Relaxed structures: P63/mmc Zr2InN(0001) on Fm-3m Au(111)

7 cells of Zr2InN(0001) on 9 of Au(111), with [1-540] along [10-1]; the film is strained by +0.3% and +0.3% in the plane and −0.3% along its normal. The learned potential PET-MAD placed the film on the substrate, for up to three pairs of terminations. DFT then relaxed up to 6 Å on each side of the interface, with the rest of the substrate held and the rest of the film rigid, and the same atoms of each slab alone.

The interface (45 Au, 14 In, 14 N and 28 Zr atoms), relaxed in r2SCAN+rVV10:
101
Lattice="8.722 0 0 -4.361 7.5535 0 0 0 38.4" pbc="T T F"
Au 0.001 1.676 7.016
Au 2.909 1.676 7.016
Au 5.816 1.676 7.016
Au -1.452 4.194 7.016
Au 1.455 4.194 7.016
Au 4.362 4.194 7.016
Au -2.906 6.712 7.016
Au 0.001 6.712 7.016
Au 2.909 6.712 7.016
Au 1.454 2.514 9.444
Au 4.361 2.514 9.444
Au 7.269 2.514 9.444
Au 0 5.032 9.444
Au 2.907 5.032 9.444
Au 5.815 5.032 9.444
Au -1.454 7.55 9.444
Au 1.454 7.55 9.444
Au 4.361 7.55 9.444
Au 1.454 0.839 11.815
Au 4.361 0.839 11.815
Au 7.268 0.839 11.815
Au 0 3.357 11.815
Au 2.907 3.357 11.815
Au 5.815 3.357 11.815
Au -1.454 5.875 11.815
Au 1.454 5.875 11.815
Au 4.361 5.875 11.815
Au 1.403 4.176 14.12
Au 3.007 6.636 14.142
Au 0.018 6.808 14.102
Au -0.005 1.624 14.226
Au 5.845 1.628 14.238
Au 2.883 1.72 14.244
Au 4.43 4.142 14.155
Au -1.445 4.158 14.203
Au -2.839 6.703 14.206
Au -0.048 5.34 16.431
Au 2.925 4.648 16.461
Au 1.906 7.283 16.619
Au 2.981 0.195 16.691
Au 4.468 2.382 16.722
Au 7.167 2.491 16.686
Au 1.117 2.621 16.703
Au -2.853 4.979 16.677
Au -4.126 7.401 16.691
Zr 5.018 0.228 18.98
Zr -0.51 1.262 19.008
Zr 2.628 2.346 18.994
Zr 5.723 3.431 19.044
Zr 0.114 4.414 18.969
Zr 3.276 5.671 18.962
Zr -2.384 6.647 19.016
N 1.369 0.906 20.212
N 1.993 4.158 20.169
N 5.089 5.223 20.242
N -0.496 6.277 20.185
N 2.579 7.39 20.215
N 4.474 1.99 20.259
N -1.132 3.058 20.252
Zr 3.839 3.791 21.448
Zr 1.361 5.93 21.423
Zr 3.233 0.531 21.459
Zr 6.351 1.612 21.454
Zr 0.754 2.704 21.452
Zr -1.74 4.859 21.458
Zr 4.475 7.021 21.461
In 5.098 0.188 23.914
In -0.509 1.267 23.914
In 2.606 2.346 23.914
In 5.721 3.425 23.914
In 0.114 4.504 23.914
In 3.229 5.583 23.914
In -2.378 6.662 23.914
Zr 3.228 0.547 26.377
Zr 6.343 1.627 26.377
Zr 0.736 2.706 26.377
Zr 3.851 3.785 26.377
Zr -1.756 4.864 26.377
Zr 1.359 5.943 26.377
Zr 4.474 7.022 26.377
N 1.36 0.906 27.642
N 4.475 1.985 27.642
N -1.132 3.064 27.642
N 1.983 4.143 27.642
N 5.098 5.222 27.642
N -0.509 6.301 27.642
N 2.606 7.381 27.642
Zr 5.096 0.186 28.859
Zr -0.511 1.265 28.859
Zr 2.604 2.344 28.859
Zr 5.719 3.423 28.859
Zr 0.112 4.502 28.859
Zr 3.227 5.581 28.859
Zr -2.38 6.66 28.859
In 3.232 0.53 31.348
In 6.347 1.609 31.348
In 0.739 2.688 31.348
In 3.854 3.767 31.348
In -1.753 4.846 31.348
In 1.363 5.925 31.348
In 4.477 7.004 31.348

The strained slab of P63/mmc Zr2InN(0001) alone (14 In, 14 N and 28 Zr atoms), relaxed in r2SCAN+rVV10:
56
Lattice="8.722 0 0 -4.361 7.5535 0 0 0 25.6" pbc="T T F"
Zr 5.107 0.221 6.634
Zr -0.5 1.3 6.634
Zr 2.615 2.379 6.634
Zr 5.73 3.458 6.634
Zr 0.123 4.537 6.634
Zr 3.238 5.616 6.634
Zr -2.369 6.695 6.634
N 1.378 0.929 7.871
N 4.493 2.009 7.871
N -1.114 3.088 7.871
N 2.001 4.167 7.871
N 5.116 5.246 7.871
N -0.491 6.325 7.871
N 2.624 7.404 7.871
Zr 3.25 0.567 9.082
Zr 6.365 1.646 9.082
Zr 0.758 2.725 9.082
Zr 3.873 3.804 9.082
Zr -1.734 4.883 9.082
Zr 1.381 5.962 9.082
Zr 4.496 7.042 9.082
In 5.11 0.207 11.554
In -0.497 1.286 11.554
In 2.619 2.365 11.554
In 5.734 3.444 11.554
In 0.126 4.523 11.554
In 3.241 5.602 11.554
In -2.366 6.681 11.554
Zr 3.24 0.567 14.016
Zr 6.355 1.646 14.016
Zr 0.748 2.725 14.016
Zr 3.863 3.804 14.016
Zr -1.744 4.883 14.016
Zr 1.371 5.962 14.016
Zr 4.486 7.041 14.016
N 1.373 0.925 15.282
N 4.488 2.004 15.282
N -1.119 3.084 15.282
N 1.996 4.163 15.282
N 5.111 5.242 15.282
N -0.496 6.321 15.282
N 2.619 7.4 15.282
Zr 5.108 0.205 16.499
Zr -0.499 1.284 16.499
Zr 2.616 2.363 16.499
Zr 5.731 3.442 16.499
Zr 0.124 4.521 16.499
Zr 3.239 5.601 16.499
Zr -2.368 6.68 16.499
In 3.244 0.549 18.987
In 6.359 1.628 18.987
In 0.752 2.707 18.987
In 3.867 3.786 18.987
In -1.74 4.866 18.987
In 1.375 5.945 18.987
In 4.49 7.024 18.987

The interface (45 Au, 14 In, 14 N and 28 Zr atoms), relaxed in r2SCAN+rVV10:
101
Lattice="8.722 0 0 -4.361 7.5535 0 0 0 38.4" pbc="T T F"
Au 0.001 1.676 7.048
Au 2.909 1.676 7.048
Au 5.816 1.676 7.048
Au -1.452 4.194 7.048
Au 1.455 4.194 7.048
Au 4.362 4.194 7.048
Au -2.906 6.712 7.048
Au 0.001 6.712 7.048
Au 2.909 6.712 7.048
Au 1.454 2.514 9.476
Au 4.361 2.514 9.476
Au 7.269 2.514 9.476
Au 0 5.032 9.476
Au 2.907 5.032 9.476
Au 5.815 5.032 9.476
Au -1.454 7.55 9.476
Au 1.454 7.55 9.476
Au 4.361 7.55 9.476
Au 1.454 0.839 11.847
Au 4.361 0.839 11.847
Au 7.268 0.839 11.847
Au 0 3.357 11.847
Au 2.907 3.357 11.847
Au 5.815 3.357 11.847
Au -1.454 5.875 11.847
Au 1.454 5.875 11.847
Au 4.361 5.875 11.847
Au 4.384 4.151 14.128
Au 2.896 1.637 14.204
Au 0.012 1.667 14.234
Au 5.854 1.668 14.211
Au -1.418 4.162 14.2
Au 1.449 4.187 14.159
Au -2.862 6.685 14.198
Au 0.026 6.726 14.226
Au 2.953 6.723 14.154
Au 2.97 5.016 16.43
Au 4.324 2.427 16.53
Au 5.83 4.893 16.53
Au 1.439 2.599 16.612
Au 0.006 5.069 16.603
Au -4.205 7.485 16.599
Au 1.583 7.499 16.602
Au -1.405 7.519 16.733
Au 7.276 2.442 16.787
In 7.693 0.526 19.013
In 2.257 1.589 19.024
In 5.372 2.764 19.023
In -0.256 3.708 19.025
In -2.849 6.022 19.007
In 0.29 6.923 19.008
In 2.808 4.8 19.072
Zr 0.927 0.176 21.455
Zr 4.062 1.249 21.452
Zr 7.171 2.331 21.463
Zr 1.558 3.396 21.465
Zr 4.683 4.494 21.455
Zr -0.935 5.557 21.452
Zr 2.176 6.646 21.454
N 5.929 0.883 22.706
N 0.319 1.959 22.713
N 3.441 3.043 22.7
N -2.172 4.12 22.71
N 0.943 5.198 22.702
N 4.054 6.281 22.705
N -1.55 7.358 22.692
Zr 7.799 0.512 23.946
Zr 2.192 1.591 23.946
Zr 5.307 2.671 23.946
Zr -0.3 3.75 23.946
Zr 2.816 4.829 23.946
Zr -2.792 5.908 23.946
Zr 0.323 6.987 23.946
In 0.946 0.15 26.407
In 4.061 1.229 26.407
In 7.176 2.309 26.407
In 1.569 3.388 26.407
In 4.684 4.467 26.407
In -0.923 5.546 26.407
In 2.192 6.625 26.407
Zr 7.802 0.512 28.87
Zr 2.195 1.591 28.87
Zr 5.31 2.671 28.87
Zr -0.297 3.75 28.87
Zr 2.818 4.829 28.87
Zr -2.789 5.908 28.87
Zr 0.326 6.987 28.87
N 5.933 0.873 30.056
N 0.326 1.952 30.056
N 3.441 3.031 30.056
N -2.166 4.11 30.056
N 0.949 5.189 30.056
N 4.064 6.268 30.056
N -1.543 7.348 30.056
Zr 0.949 0.154 31.348
Zr 4.064 1.233 31.348
Zr 7.179 2.312 31.348
Zr 1.572 3.392 31.348
Zr 4.687 4.471 31.348
Zr -0.92 5.55 31.348
Zr 2.195 6.629 31.348

The strained slab of P63/mmc Zr2InN(0001) alone (14 In, 14 N and 28 Zr atoms), relaxed in r2SCAN+rVV10:
56
Lattice="8.722 0 0 -4.361 7.5535 0 0 0 25.6" pbc="T T F"
In 7.763 0.529 6.616
In 2.156 1.608 6.616
In 5.271 2.687 6.616
In -0.336 3.766 6.616
In 2.779 4.845 6.616
In -2.828 5.924 6.616
In 0.287 7.003 6.616
Zr 0.927 0.169 9.097
Zr 4.042 1.248 9.097
Zr 7.157 2.327 9.097
Zr 1.55 3.406 9.097
Zr 4.665 4.485 9.097
Zr -0.942 5.564 9.097
Zr 2.173 6.643 9.097
N 5.912 0.884 10.36
N 0.305 1.963 10.36
N 3.42 3.042 10.36
N -2.187 4.121 10.36
N 0.928 5.2 10.36
N 4.043 6.279 10.36
N -1.564 7.358 10.36
Zr 7.777 0.516 11.584
Zr 2.17 1.595 11.584
Zr 5.285 2.675 11.584
Zr -0.322 3.754 11.584
Zr 2.793 4.833 11.584
Zr -2.814 5.912 11.584
Zr 0.301 6.991 11.584
In 0.923 0.154 14.046
In 4.038 1.234 14.046
In 7.153 2.313 14.046
In 1.546 3.392 14.046
In 4.661 4.471 14.046
In -0.946 5.55 14.046
In 2.169 6.629 14.046
Zr 7.779 0.516 16.508
Zr 2.172 1.595 16.508
Zr 5.287 2.675 16.508
Zr -0.32 3.754 16.508
Zr 2.795 4.833 16.508
Zr -2.812 5.912 16.508
Zr 0.303 6.991 16.508
N 5.91 0.877 17.694
N 0.303 1.956 17.694
N 3.418 3.035 17.694
N -2.189 4.114 17.694
N 0.926 5.193 17.694
N 4.041 6.272 17.694
N -1.566 7.351 17.694
Zr 0.927 0.158 18.986
Zr 4.042 1.237 18.986
Zr 7.157 2.317 18.986
Zr 1.55 3.396 18.986
Zr 4.665 4.475 18.986
Zr -0.942 5.554 18.986
Zr 2.173 6.633 18.986
